Computed properties of BaCa2Ta2O8 (R3m)

This crystal was modelled from Ba3Ta2O8 (R-3m; itself a constructed crystal) by replacing 66.7% of the Ba by Ca in an ordered pattern.

Method
The geometry is from r2SCAN (our DFT code, 500 eV cutoff) under symmetry constraints. Single-point runs followed with the hybrid HSE06 (our DFT code). Values from PBEsol (our DFT code) and the machine-learned potential SevenNet-0 follow a separate relaxation.

Computing times, on virtual CPUs of a shared Intel Xeon server
Method | k-points | One run
r2SCAN (our DFT code) | 5×5×5 | 2 min on 1 CPU
PBEsol (our DFT code) | 5×5×5 | 65 s on 1 CPU
MS-B86bl (VASP) | 5×5×5 | not given
r2SCAN+D3(BJ) (our DFT code) | 5×5×5 | 64 s on 1 CPU
DD-RSH-CAM (our DFT code) | 3×3×3 | 2.4 min on 1 CPU
HSE06 (our DFT code) | 3×3×3 | 2.1 min on 1 CPU
SevenNet-0 | n/a | under 1 s on 1 CPU
One run is the wall time to compute the 13-atom cell from scratch, at fixed geometry with those k-points, plus any analysis of its bands, orbitals and charges, which differs between methods. One run of DD-RSH-CAM (our DFT code) leaves out the run for its permittivity. Semilocal runs correct the energies, forces and stresses of HSE06 (our DFT code) for a coarse k-mesh, and a single run's time leaves them out.

A machine-learned potential finds that this structure, once disturbed, distorts and gains at least 62 meV per atom. The HSE06 k-mesh is coarse, which can put its gap about 0.05 eV off.

Structure
Trigonal, R3m (No. 160, hexagonal axes), with a = 5.980 Å, c = 19.740 Å
O 3a (0, 0, 0.3116), 3a (0, 0, 0.6943), 9b (0.5025, 0.0050, 0.2348), 9b (0.1605, 0.3210, 0.0931)
Ca 3a (0, 0, 0.0035), 3a (0, 0, 0.8117)
Ba 3a (0, 0, 0.1916)
Ta 3a (0, 0, 0.4022), 3a (0, 0, 0.6012)

Ba has 4 O at 2.37 to 2.56 Å; Ta has 4 O at 1.79 to 1.87 Å.

Stability
At 0 K, r2SCAN finds it unstable, with imaginary vibration at the zone centre (down to 116i cm⁻¹).

Properties
Property | r2SCAN | HSE06 | PBEsol | SevenNet-0
Band gap (eV) | 4.73 | 5.61 | 4.03 | n/a
Formation energy (eV/atom) | −3.134 | n/a | −2.932 | −2.922
Volume per atom (Å³) | 15.68 | n/a | 15.43 | 16.38
Harmonic-mean electron mass (m_e) | 0.465 | 0.450 | 0.450 | n/a
Mean electronic permittivity | 3.44 | n/a | 3.74 | n/a

In r2SCAN the gap is nearly direct; the valence edge is mainly O p. The hybrid DD-RSH-CAM in our DFT code disagrees on the band gap, giving 7.24 eV.